Relaxed structures: P42/nmc Zn3P2(100) on P-43m Cu3NbS4(110)

1 cell of Zn3P2(100) on 2 of Cu3NbS4(110), with [010] along [1-10]; the film is strained by −3.6% and −3.6% in the plane and +2.8% along its normal. The learned potential PET-MAD placed the film on the substrate, for up to three pairs of terminations. DFT then relaxed up to 6 Å on each side of the interface, with the rest of the substrate held and the rest of the film rigid, and the same atoms of each slab alone.

The interface (30 Cu, 10 Nb, 48 P, 40 S and 72 Zn atoms), relaxed in r2SCAN+rVV10:
200
Lattice="0 7.7043 0 -10.8955 0 0 0 0 57.6" pbc="T T F"
S -6.721 4.192 6.819
S -1.273 4.192 6.819
Cu -7.93 5.982 7.258
Cu -2.482 5.982 7.258
Nb -8.159 3.847 8.641
Nb -2.711 3.847 8.641
S -9.537 2.036 8.709
S -4.089 2.036 8.709
Cu -10.883 3.936 8.743
Cu -5.435 3.936 8.743
S -9.496 5.806 8.815
S -4.048 5.806 8.815
Cu -8.23 1.929 10.611
Cu -2.782 1.929 10.611
S -6.861 3.815 10.561
S -1.413 3.815 10.561
S -6.837 0.001 10.678
S -1.389 0.001 10.678
Cu -8.129 5.737 10.667
Cu -2.681 5.737 10.667
Nb -8.172 0 12.561
Cu -5.448 0 12.561
Nb -2.724 0 12.561
Cu 0 0 12.561
S -9.506 1.887 12.561
S -4.059 1.887 12.561
S -9.506 5.817 12.561
S -4.059 5.817 12.561
S -6.837 0 14.448
S -1.389 0 14.448
Cu -8.172 1.926 14.487
Cu -2.724 1.926 14.487
S -6.837 3.852 14.525
S -1.389 3.852 14.525
Cu -8.172 5.778 14.487
Cu -2.724 5.778 14.487
S -9.506 1.965 16.413
S -4.059 1.965 16.413
Nb -8.172 3.852 16.413
Cu -5.448 3.852 16.413
Nb -2.724 3.852 16.413
Cu 0 3.852 16.413
S -9.506 5.74 16.413
S -4.059 5.74 16.413
Cu -8.172 1.926 18.339
Cu -2.724 1.926 18.339
S -6.837 3.852 18.3
S -1.389 3.852 18.3
Cu -8.172 5.778 18.339
Cu -2.724 5.778 18.339
S -6.837 0 18.378
S -1.389 0 18.378
Nb -8.172 0 20.265
Cu -5.448 0 20.265
Nb -2.724 0 20.265
Cu 0 0 20.265
S -9.506 1.887 20.265
S -4.059 1.887 20.265
S -9.506 5.817 20.265
S -4.059 5.817 20.265
S -6.793 0.027 22.129
Cu -8.069 1.982 22.117
S -1.587 3.877 22.089
S -1.399 0.002 22.185
Cu -2.78 1.928 22.206
Cu -8.105 5.799 22.197
S -6.832 3.887 22.28
Cu -2.849 5.763 22.252
Cu -10.781 4.267 23.415
S -9.594 2.047 23.791
S -4.14 1.949 24.058
S -4.186 5.669 24.119
S -9.342 5.965 24.125
Cu -5.496 3.803 24.153
Nb -2.743 3.806 24.241
Nb -8.23 3.871 24.157
Cu -0.551 6.873 24.199
S -0.643 3.568 25.486
Zn -10.783 1.379 25.912
S -6.912 3.891 26.012
P -1.635 7.51 26.046
Zn -3.251 1.466 26.387
Cu -8.151 5.799 26.387
Zn -3.269 5.893 26.398
P -2.373 3.702 26.737
Zn -6.244 7.101 27.475
P -4.877 1.266 28.007
P -9.943 1.641 28.048
P -9.873 5.37 27.974
Zn -0.635 7.04 28.121
Zn -5.533 3.419 28.172
P -4.668 5.51 28.186
Zn -8.54 7.5 28.154
Zn -8.552 3.403 28.427
Zn -0.59 3.784 28.471
Zn -3.273 1.382 29.744
Zn -3.095 5.384 29.907
Zn -0.196 1.5 30.16
P -7.148 3.589 30.221
Zn -8.948 5.513 30.163
P -1.784 7.308 30.168
P -7.38 7.4 30.221
P -1.967 3.331 30.253
Zn -6.054 1.545 30.418
Zn -5.963 5.607 30.423
P -10.007 1.561 32.245
P -4.612 1.605 32.239
Zn -8.437 3.277 32.238
Zn -3.382 3.512 32.243
Zn -0.626 3.673 32.243
P -9.982 5.395 32.241
P -4.51 5.48 32.241
Zn -0.598 7.139 32.237
Zn -3.344 7.427 32.238
Zn -8.488 7.505 32.245
Zn -6.111 1.559 34.004
Zn -6 5.436 34.016
Zn -0.245 1.561 34.276
P -7.301 3.523 34.315
P -1.874 3.454 34.273
Zn -8.936 5.411 34.316
P -7.343 7.325 34.326
P -1.839 7.354 34.264
Zn -3.181 1.542 34.571
Zn -3.069 5.417 34.586
P -4.668 1.502 36.348
Zn -8.557 3.301 36.342
P -10.066 5.415 36.348
Zn -0.695 7.174 36.343
P -10.092 1.578 36.353
Zn -5.799 3.468 36.35
Zn -0.741 3.697 36.352
P -4.57 5.376 36.351
Zn -5.837 7.26 36.353
Zn -8.584 7.535 36.354
Zn -3.183 1.536 38.127
Zn -3.073 5.41 38.118
Zn -0.245 1.56 38.429
P -1.876 3.449 38.429
P -7.306 3.522 38.375
Zn -8.939 5.41 38.38
P -7.343 7.325 38.382
P -1.837 7.349 38.424
Zn -6.113 1.561 38.689
Zn -6.001 5.432 38.681
P -10.007 1.561 40.461
P -4.612 1.605 40.455
Zn -8.437 3.277 40.453
Zn -3.382 3.512 40.459
Zn -0.626 3.673 40.459
P -9.982 5.395 40.457
P -4.51 5.48 40.457
Zn -0.598 7.139 40.453
Zn -3.344 7.427 40.453
Zn -8.488 7.505 40.461
Zn -6.111 1.559 42.22
Zn -6 5.436 42.232
Zn -0.245 1.561 42.491
P -7.301 3.523 42.531
P -1.874 3.454 42.489
Zn -8.936 5.411 42.532
P -7.343 7.325 42.541
P -1.839 7.354 42.48
Zn -3.181 1.542 42.787
Zn -3.069 5.417 42.802
P -4.668 1.502 44.564
P -10.092 1.578 44.568
Zn -8.557 3.301 44.557
Zn -5.799 3.468 44.566
Zn -0.741 3.697 44.568
P -10.066 5.415 44.563
P -4.57 5.376 44.566
Zn -0.695 7.174 44.559
Zn -5.837 7.26 44.568
Zn -8.584 7.535 44.57
Zn -3.042 1.537 46.136
Zn -3.089 5.401 46.329
P -1.857 3.443 46.638
P -7.346 3.511 46.588
P -7.36 7.3 46.594
P -1.839 7.343 46.631
Zn -0.038 1.557 46.664
Zn -9.018 5.397 46.753
Zn -5.991 5.407 46.94
Zn -6.126 1.547 47.075
Zn -3.583 3.37 48.283
Zn -3.556 7.452 48.283
Zn -0.362 3.512 48.398
Zn -0.342 7.279 48.388
P -4.374 5.416 48.652
Zn -8.293 3.141 48.752
Zn -8.293 7.655 48.769
P -10.143 1.547 48.88
P -4.678 1.552 48.923
P -10.16 5.392 48.896
Zn -6.08 5.4 50.134
Zn -6.448 1.541 50.483
Zn -8.77 5.393 50.737
P -7.325 3.592 50.814
P -7.331 7.199 50.83

The strained slab of P42/nmc Zn3P2(100) alone (48 P and 72 Zn atoms), relaxed in r2SCAN+rVV10:
120
Lattice="0 7.7043 0 -10.8955 0 0 0 0 38.4" pbc="T T F"
P -1.823 3.366 6.722
P -1.816 7.454 6.709
Zn -0.377 1.561 6.907
Zn -2.721 5.413 7.12
Zn -3.057 1.553 7.434
P -9.873 1.561 8.738
P -9.896 5.408 8.724
P -4.492 5.405 8.666
Zn -0.871 3.827 8.799
Zn -0.867 6.993 8.785
P -4.772 1.542 8.914
Zn -8.771 3.442 9.216
Zn -8.784 7.378 9.228
Zn -5.587 3.579 9.277
Zn -5.61 7.218 9.281
Zn -3.026 5.411 10.505
Zn -3.141 1.549 10.621
Zn -0.129 1.559 10.865
Zn -9.091 5.397 10.937
P -7.279 3.505 10.984
P -1.796 3.451 10.992
P -7.295 7.325 10.995
P -1.778 7.358 10.99
Zn -6.026 1.554 11.248
Zn -6.083 5.416 11.446
P -9.974 1.546 13.044
P -4.579 1.589 13.038
Zn -8.404 3.261 13.037
Zn -3.349 3.496 13.042
Zn -0.593 3.658 13.042
P -9.949 5.38 13.04
P -4.477 5.464 13.04
Zn -0.565 7.123 13.036
Zn -3.311 7.411 13.037
Zn -8.455 7.489 13.044
Zn -6.078 1.543 14.803
Zn -5.967 5.42 14.815
Zn -0.212 1.546 15.075
P -1.841 3.438 15.072
P -7.268 3.507 15.114
Zn -8.903 5.395 15.115
P -7.31 7.309 15.125
P -1.806 7.338 15.063
Zn -3.148 1.526 15.37
Zn -3.036 5.401 15.385
P -4.635 1.486 17.147
Zn -8.524 3.285 17.141
Zn -5.766 3.453 17.149
P -10.033 5.4 17.147
P -4.537 5.36 17.15
Zn -0.661 7.158 17.142
P -10.059 1.562 17.152
Zn -0.708 3.681 17.151
Zn -5.804 7.244 17.152
Zn -8.551 7.519 17.153
Zn -3.15 1.52 18.926
Zn -3.04 5.394 18.917
Zn -0.212 1.544 19.228
P -1.843 3.433 19.227
P -7.272 3.506 19.174
Zn -8.906 5.394 19.179
P -7.309 7.309 19.181
P -1.804 7.333 19.223
Zn -6.08 1.545 19.488
Zn -5.968 5.417 19.48
P -9.974 1.546 21.26
P -4.579 1.589 21.253
Zn -8.404 3.261 21.252
Zn -3.349 3.496 21.258
Zn -0.593 3.658 21.258
P -9.949 5.38 21.256
P -4.477 5.464 21.256
Zn -0.565 7.123 21.252
Zn -3.311 7.411 21.253
Zn -8.455 7.489 21.26
Zn -6.078 1.543 23.019
Zn -5.967 5.42 23.031
Zn -0.212 1.546 23.29
P -1.841 3.438 23.288
P -7.268 3.507 23.33
Zn -8.903 5.395 23.331
P -7.31 7.309 23.34
P -1.806 7.338 23.279
Zn -3.148 1.526 23.586
Zn -3.036 5.401 23.601
P -4.635 1.486 25.363
P -10.059 1.562 25.367
Zn -8.524 3.285 25.356
Zn -5.766 3.453 25.365
Zn -0.708 3.681 25.367
P -10.033 5.4 25.362
P -4.537 5.36 25.365
Zn -5.804 7.244 25.367
Zn -0.661 7.158 25.358
Zn -8.551 7.519 25.369
Zn -3.009 1.522 26.935
Zn -3.056 5.385 27.128
P -1.824 3.427 27.437
P -7.313 3.495 27.387
P -7.327 7.284 27.393
P -1.806 7.327 27.43
Zn -0.004 1.541 27.463
Zn -8.985 5.381 27.552
Zn -5.958 5.391 27.738
Zn -6.093 1.531 27.874
Zn -3.55 3.354 29.082
Zn -3.523 7.437 29.082
Zn -0.329 3.497 29.197
Zn -0.309 7.263 29.187
P -4.34 5.4 29.451
Zn -8.26 3.126 29.552
Zn -8.26 7.64 29.568
P -10.11 1.531 29.679
P -4.644 1.536 29.722
P -10.127 5.376 29.695
Zn -6.046 5.384 30.933
Zn -6.415 1.525 31.282
Zn -8.737 5.377 31.536
P -7.292 3.577 31.613
P -7.298 7.183 31.629

The interface (30 Cu, 10 Nb, 48 P, 40 S and 72 Zn atoms), relaxed in r2SCAN+rVV10:
200
Lattice="0 7.7043 0 -10.8955 0 0 0 0 57.6" pbc="T T F"
S -6.721 4.192 6.895
S -1.273 4.192 6.895
Cu -7.93 5.982 7.334
Cu -2.482 5.982 7.334
Nb -8.159 3.847 8.717
Nb -2.711 3.847 8.717
S -9.537 2.036 8.785
S -4.089 2.036 8.785
Cu -10.883 3.936 8.82
Cu -5.435 3.936 8.82
S -9.496 5.806 8.892
S -4.048 5.806 8.892
S -6.861 3.815 10.637
S -1.413 3.815 10.637
Cu -8.23 1.929 10.688
Cu -2.782 1.929 10.688
Cu -8.129 5.737 10.744
Cu -2.681 5.737 10.744
S -6.837 0.001 10.754
S -1.389 0.001 10.754
Nb -8.172 0 12.637
Cu -5.448 0 12.637
Nb -2.724 0 12.637
Cu 0 0 12.637
S -9.506 1.887 12.637
S -4.059 1.887 12.637
S -9.506 5.817 12.637
S -4.059 5.817 12.637
S -6.837 0 14.524
S -1.389 0 14.524
Cu -8.172 1.926 14.563
Cu -2.724 1.926 14.563
S -6.837 3.852 14.602
S -1.389 3.852 14.602
Cu -8.172 5.778 14.563
Cu -2.724 5.778 14.563
S -9.506 1.965 16.489
S -4.059 1.965 16.489
Nb -8.172 3.852 16.489
Cu -5.448 3.852 16.489
Nb -2.724 3.852 16.489
Cu 0 3.852 16.489
S -9.506 5.74 16.489
S -4.059 5.74 16.489
Cu -8.172 1.926 18.415
Cu -2.724 1.926 18.415
S -6.837 3.852 18.376
S -1.389 3.852 18.376
Cu -8.172 5.778 18.415
Cu -2.724 5.778 18.415
S -6.837 0 18.454
S -1.389 0 18.454
Nb -8.172 0 20.341
Cu -5.448 0 20.341
Nb -2.724 0 20.341
Cu 0 0 20.341
S -9.506 1.887 20.341
S -4.059 1.887 20.341
S -9.506 5.817 20.341
S -4.059 5.817 20.341
Cu -8.104 5.725 22.21
Cu -2.684 5.705 22.191
S -6.828 7.702 22.222
S -1.387 7.67 22.231
Cu -8.189 1.937 22.275
S -6.815 3.819 22.309
S -1.456 3.76 22.254
Cu -2.783 1.847 22.357
Cu -10.846 3.886 23.961
S -9.509 5.756 24.022
S -4.037 5.764 24.044
S -9.502 2.021 24.148
Cu -5.411 3.936 24.149
Nb -8.152 3.875 24.225
Nb -2.679 3.885 24.22
S -4.073 1.984 24.335
S -1.215 4.309 25.927
S -6.751 4.352 26.013
Cu -2.866 5.948 25.965
Cu -8.522 5.868 26.061
Zn -3.931 1.289 26.702
P -3.891 6.916 27.705
P -9.367 7.086 27.715
P -9.459 2.969 27.774
Zn -5.299 4.992 27.786
Zn 0 1.155 27.934
P -3.895 3.108 28.048
Zn -2.304 4.818 28.08
Zn -8.125 1.227 28.425
Zn -8.599 4.979 28.481
P -1.21 1.034 29.907
Zn -5.428 2.996 29.859
Zn -10.459 3.188 29.899
P -6.721 4.913 29.872
Zn -10.411 6.704 29.867
Zn -5.458 6.829 29.884
Zn -2.734 7.015 29.879
P -6.554 1.066 30.033
P -1.109 4.992 30.012
Zn -2.661 2.811 30.093
Zn -8.06 1.075 31.783
Zn -8.14 4.945 31.779
P -3.944 6.873 31.931
Zn -0.125 1.072 31.988
P -9.397 2.993 32.025
P -3.945 3.078 32.031
Zn -2.331 4.979 32.001
P -9.406 6.877 32.034
Zn -5.193 1.117 32.231
Zn -5.272 4.982 32.248
Zn -10.623 3.202 34.047
Zn -2.76 7.034 34.049
P -6.636 1.127 34.056
P -1.236 1.088 34.053
Zn -2.807 2.807 34.058
Zn -7.864 3.035 34.055
P -1.262 4.925 34.058
P -6.733 5.002 34.053
Zn -10.649 6.673 34.059
Zn -7.902 6.948 34.058
Zn -5.139 1.094 35.823
Zn -5.248 4.968 35.833
Zn -0.109 1.094 36.085
P -9.371 2.982 36.08
P -3.941 3.055 36.134
Zn -2.31 4.944 36.135
P -9.408 6.883 36.087
P -3.902 6.859 36.13
Zn -8.066 1.071 36.387
Zn -8.179 4.943 36.394
P -6.576 1.024 38.162
P -1.152 1.108 38.162
Zn -2.692 2.83 38.164
Zn -5.448 2.992 38.164
Zn -10.503 3.227 38.159
P -6.677 4.899 38.16
P -1.177 4.942 38.166
Zn -10.554 6.703 38.166
Zn -5.41 6.781 38.159
Zn -2.664 7.069 38.158
Zn -8.065 1.067 39.937
Zn -8.177 4.945 39.925
Zn -0.106 1.093 40.237
P -9.366 2.981 40.236
P -3.94 3.05 40.194
Zn -2.31 4.942 40.196
P -9.409 6.883 40.247
P -3.905 6.854 40.185
Zn -5.135 1.087 40.507
Zn -5.246 4.962 40.492
P -6.636 1.127 42.271
P -1.236 1.088 42.268
Zn -2.807 2.807 42.273
Zn -7.864 3.035 42.271
Zn -10.623 3.202 42.262
P -1.262 4.925 42.273
P -6.733 5.002 42.269
Zn -10.649 6.673 42.275
Zn -7.902 6.948 42.274
Zn -2.76 7.034 42.264
Zn -5.139 1.094 44.038
Zn -5.248 4.968 44.048
Zn -0.109 1.094 44.301
P -9.371 2.982 44.296
P -3.941 3.055 44.349
P -9.408 6.883 44.303
P -3.902 6.859 44.345
Zn -2.31 4.944 44.35
Zn -8.066 1.071 44.602
Zn -8.179 4.943 44.61
Zn -2.683 2.817 46.346
Zn -5.47 3 46.328
Zn -10.507 3.258 46.328
P -6.625 4.943 46.337
Zn -5.434 6.868 46.323
Zn -2.66 7.092 46.348
P -6.64 1.072 46.396
P -1.115 1.113 46.407
P -1.217 4.947 46.414
Zn -10.528 6.658 46.353
P -9.277 3.072 48.345
Zn -7.802 4.96 48.33
Zn -10.812 1.107 48.422
Zn -7.878 1.103 48.384
P -3.982 3.01 48.374
P -9.283 6.841 48.359
P -3.97 6.891 48.373
Zn -2.308 4.944 48.466
Zn -5.097 1.095 49.138
Zn -5.074 4.954 49.079
Zn -2.382 2.581 49.943
Zn -2.369 7.303 49.945
Zn -10.8 3.467 49.988
Zn -10.796 6.424 49.999
Zn -7.674 3.03 50.216
Zn -7.675 6.885 50.226
P -6.697 1.106 50.743
P -0.797 1.099 50.697
P -1.511 4.945 50.749
P -6.666 4.957 50.681

The strained slab of P42/nmc Zn3P2(100) alone (48 P and 72 Zn atoms), relaxed in r2SCAN+rVV10:
120
Lattice="0 7.7043 0 -10.8955 0 0 0 0 38.4" pbc="T T F"
P -9.396 2.883 7.653
P -3.916 3.186 7.733
P -3.91 6.692 7.734
P -9.419 7.019 7.657
Zn 0 1.111 7.917
Zn -5.372 4.94 8.016
Zn -2.396 4.936 8.071
Zn -4.539 1.086 8.196
Zn -8.661 4.955 8.203
Zn -8.143 1.091 8.355
P -1.313 1.102 9.831
Zn -10.353 3.162 9.787
P -6.882 4.943 9.843
Zn -10.377 6.741 9.788
P -6.462 1.078 9.895
Zn -2.7 2.938 9.914
P -1.042 4.94 9.924
Zn -2.675 6.949 9.908
Zn -5.453 3.129 9.965
Zn -5.428 6.742 9.962
Zn -7.978 1.079 11.725
Zn -8.303 4.946 11.71
Zn -0.21 1.098 11.894
P -3.94 3.07 11.944
Zn -2.26 4.924 11.917
P -3.913 6.823 11.938
P -9.394 2.929 11.976
P -9.418 6.945 11.985
Zn -5.124 1.083 12.234
Zn -5.252 4.956 12.272
P -6.642 1.118 14.008
P -1.242 1.078 14.005
Zn -2.813 2.797 14.01
Zn -7.871 3.025 14.007
Zn -10.629 3.192 13.999
P -1.268 4.915 14.01
P -6.739 4.992 14.006
Zn -10.655 6.663 14.011
Zn -7.909 6.938 14.01
Zn -2.766 7.024 14.001
Zn -5.145 1.084 15.775
Zn -5.255 4.958 15.785
Zn -0.115 1.084 16.037
P -9.377 2.972 16.032
P -9.414 6.873 16.04
P -3.947 3.045 16.086
Zn -2.316 4.934 16.087
P -3.908 6.849 16.082
Zn -8.072 1.061 16.339
Zn -8.185 4.933 16.346
P -6.582 1.014 18.114
P -1.158 1.098 18.114
Zn -2.698 2.82 18.116
Zn -5.454 2.982 18.116
Zn -10.509 3.217 18.111
P -6.683 4.889 18.112
P -1.183 4.932 18.118
Zn -10.56 6.693 18.118
Zn -5.416 6.771 18.111
Zn -2.67 7.059 18.11
Zn -8.071 1.057 19.889
Zn -8.183 4.935 19.877
P -3.946 3.04 20.146
Zn -2.317 4.932 20.148
P -3.911 6.844 20.137
Zn -0.112 1.083 20.189
P -9.372 2.971 20.188
P -9.415 6.873 20.199
Zn -5.253 4.952 20.444
Zn -5.141 1.077 20.459
P -6.642 1.118 22.224
P -1.242 1.078 22.221
Zn -2.813 2.797 22.225
Zn -7.871 3.025 22.223
Zn -10.629 3.192 22.215
P -1.268 4.915 22.226
P -6.739 4.992 22.221
Zn -10.655 6.663 22.227
Zn -7.909 6.938 22.226
Zn -2.766 7.024 22.216
Zn -5.145 1.084 23.991
Zn -5.255 4.958 24
P -9.377 2.972 24.248
Zn -0.115 1.084 24.253
P -3.947 3.045 24.302
Zn -2.316 4.934 24.302
P -3.908 6.849 24.297
P -9.414 6.873 24.255
Zn -8.072 1.061 24.554
Zn -8.185 4.933 24.562
P -6.646 1.062 26.348
Zn -2.69 2.807 26.298
Zn -5.476 2.99 26.28
Zn -10.513 3.248 26.28
P -6.631 4.933 26.29
Zn -10.534 6.648 26.306
Zn -5.44 6.858 26.276
Zn -2.666 7.082 26.3
P -1.121 1.103 26.359
P -1.223 4.937 26.366
Zn -7.885 1.094 28.336
P -3.988 3 28.326
P -9.284 3.062 28.297
Zn -7.808 4.95 28.283
P -9.289 6.831 28.311
P -3.976 6.881 28.325
Zn -10.819 1.097 28.374
Zn -2.314 4.934 28.419
Zn -5.08 4.944 29.031
Zn -5.103 1.085 29.09
Zn -2.388 2.571 29.895
Zn -10.806 3.457 29.94
Zn -2.375 7.294 29.897
Zn -10.802 6.414 29.951
Zn -7.68 3.021 30.168
Zn -7.681 6.876 30.178
P -0.803 1.089 30.649
P -6.673 4.947 30.633
P -6.704 1.096 30.695
P -1.517 4.935 30.701

The interface (30 Cu, 10 Nb, 48 P, 40 S and 72 Zn atoms), relaxed in r2SCAN+rVV10:
200
Lattice="0 7.7043 0 -10.8955 0 0 0 0 57.6" pbc="T T F"
S -6.721 4.192 6.902
S -1.273 4.192 6.902
Cu -7.93 5.982 7.342
Cu -2.482 5.982 7.342
Nb -8.159 3.847 8.724
Nb -2.711 3.847 8.724
S -9.537 2.036 8.792
S -4.089 2.036 8.792
Cu -10.883 3.936 8.827
Cu -5.435 3.936 8.827
S -9.496 5.806 8.899
S -4.048 5.806 8.899
S -6.861 3.815 10.645
S -1.413 3.815 10.645
Cu -8.23 1.929 10.695
Cu -2.782 1.929 10.695
S -6.837 0.001 10.762
S -1.389 0.001 10.762
Cu -8.129 5.737 10.751
Cu -2.681 5.737 10.751
Nb -8.172 0 12.644
Cu -5.448 0 12.644
Nb -2.724 0 12.644
Cu 0 0 12.644
S -9.506 1.887 12.644
S -4.059 1.887 12.644
S -9.506 5.817 12.644
S -4.059 5.817 12.644
S -6.837 0 14.532
S -1.389 0 14.532
Cu -8.172 1.926 14.57
Cu -2.724 1.926 14.57
S -6.837 3.852 14.609
S -1.389 3.852 14.609
Cu -8.172 5.778 14.57
Cu -2.724 5.778 14.57
S -9.506 1.965 16.496
S -4.059 1.965 16.496
Nb -8.172 3.852 16.496
Cu -5.448 3.852 16.496
Nb -2.724 3.852 16.496
Cu 0 3.852 16.496
S -9.506 5.74 16.496
S -4.059 5.74 16.496
Cu -8.172 1.926 18.422
Cu -2.724 1.926 18.422
S -6.837 3.852 18.384
S -1.389 3.852 18.384
Cu -8.172 5.778 18.422
Cu -2.724 5.778 18.422
S -6.837 0 18.461
S -1.389 0 18.461
Nb -8.172 0 20.349
Cu -5.448 0 20.349
Nb -2.724 0 20.349
Cu 0 0 20.349
S -9.506 1.887 20.349
S -4.059 1.887 20.349
S -9.506 5.817 20.349
S -4.059 5.817 20.349
S -1.38 0.003 22.231
Cu -8.161 1.941 22.249
Cu -2.666 5.749 22.248
S -6.832 7.691 22.231
Cu -2.749 1.931 22.255
S -6.812 3.844 22.307
S -1.38 3.821 22.266
Cu -8.147 5.728 22.262
Cu -10.805 3.792 24.006
S -9.455 1.954 24.141
S -4.06 2.032 24.138
Cu -5.38 3.948 24.131
S -9.488 5.675 24.148
Nb -8.102 3.797 24.242
Nb -2.663 3.821 24.194
S -3.958 5.762 24.168
S -1.297 3.992 26.089
S -6.695 4.168 26.067
Cu -8.395 5.639 26.145
Cu -2.884 5.63 26.169
P -4.342 2.007 27.755
P -9.438 2.202 27.862
Zn -10.523 4.147 28.015
P -3.949 6.029 28.038
P -9.495 6.146 27.964
Zn -2.685 3.617 28.145
Zn -5.455 4.186 28.11
Zn -10.601 0.347 28.224
Zn -5.49 7.684 28.347
Zn -2.766 0.504 28.458
Zn -7.973 2.205 29.598
Zn -7.976 6.027 29.689
P -1.346 3.973 30.003
P -1.237 0.241 30.125
Zn -10.669 2.198 30.113
Zn -5.074 2.152 30.054
P -6.719 4.11 30.093
Zn -2.821 5.935 30.124
P -6.814 0.276 30.183
Zn -10.884 5.925 30.207
P -9.522 2.098 32.145
P -4.023 2.15 32.119
Zn -2.418 3.836 32.12
Zn -8.26 3.98 32.139
Zn -5.499 4.266 32.137
P -9.489 5.892 32.084
P -3.976 6.013 32.136
Zn -5.521 0.034 32.164
Zn -8.365 0.157 32.175
Zn -2.455 0.43 32.165
Zn -0.122 2.126 33.896
Zn -0.011 5.953 33.908
P -6.781 0.231 34.165
P -1.312 0.162 34.207
Zn -5.151 2.123 34.167
P -6.745 4.035 34.156
P -1.354 4.064 34.217
Zn -2.947 5.978 34.208
Zn -8.087 2.143 34.463
Zn -7.976 5.972 34.478
Zn -10.705 0.216 36.242
Zn -2.568 0.383 36.233
P -4.103 2.106 36.244
P -9.574 2.183 36.24
Zn -2.595 3.854 36.246
Zn -10.743 4.129 36.245
Zn -5.601 4.215 36.235
P -9.477 6.013 36.242
P -4.077 5.973 36.239
Zn -5.647 7.692 36.244
Zn -8.089 2.149 38.019
Zn -7.979 5.979 38.009
P -6.782 0.236 38.32
P -1.316 0.163 38.267
Zn -5.151 2.125 38.321
P -6.743 4.04 38.316
P -1.353 4.064 38.274
Zn -2.95 5.979 38.272
Zn -0.124 2.124 38.581
Zn -0.012 5.956 38.573
Zn -2.448 0.408 40.345
P -9.518 2.08 40.346
Zn -8.251 3.962 40.345
Zn -5.505 4.25 40.344
P -9.417 5.909 40.348
P -3.993 5.994 40.348
Zn -5.533 0.011 40.35
Zn -8.289 0.173 40.35
P -4.018 2.123 40.353
Zn -2.499 3.884 40.352
Zn -0.122 2.126 42.112
Zn -0.011 5.953 42.123
P -6.781 0.231 42.381
P -1.312 0.162 42.423
Zn -5.151 2.123 42.383
P -6.745 4.035 42.371
P -1.354 4.064 42.433
Zn -2.947 5.978 42.423
Zn -8.087 2.143 42.678
Zn -7.976 5.972 42.693
Zn -2.568 0.383 44.449
Zn -10.705 0.216 44.457
P -4.103 2.106 44.46
P -9.574 2.183 44.455
Zn -2.595 3.854 44.461
Zn -10.743 4.129 44.46
Zn -5.601 4.215 44.451
P -9.477 6.013 44.458
P -4.077 5.973 44.455
Zn -5.647 7.692 44.46
Zn -8.096 2.151 46.187
Zn -7.948 5.982 46.222
P -1.325 0.11 46.462
P -6.782 0.275 46.519
Zn -5.1 2.116 46.543
P -6.753 4.008 46.515
P -1.345 4.145 46.471
Zn -3.041 5.993 46.564
Zn -10.794 5.976 46.719
Zn -0.254 2.134 46.753
Zn -5.526 0.119 48.538
Zn -8.281 0.328 48.474
P -3.849 2.13 48.516
Zn -8.251 3.92 48.467
Zn -5.499 4.151 48.532
Zn -2.284 0.355 48.632
P -9.738 2.133 48.632
Zn -2.311 3.932 48.649
P -9.277 5.97 48.557
P -4.152 5.998 48.625
Zn -0.079 5.987 50.081
Zn -7.373 5.981 50.237
Zn -0.636 2.15 50.271
Zn -8.214 2.135 50.42
Zn -5.213 2.121 50.366
Zn -2.852 6.008 50.549
P -6.754 0.379 50.691
P -6.738 3.88 50.679
P -1.342 0.068 50.76
P -1.363 4.221 50.772
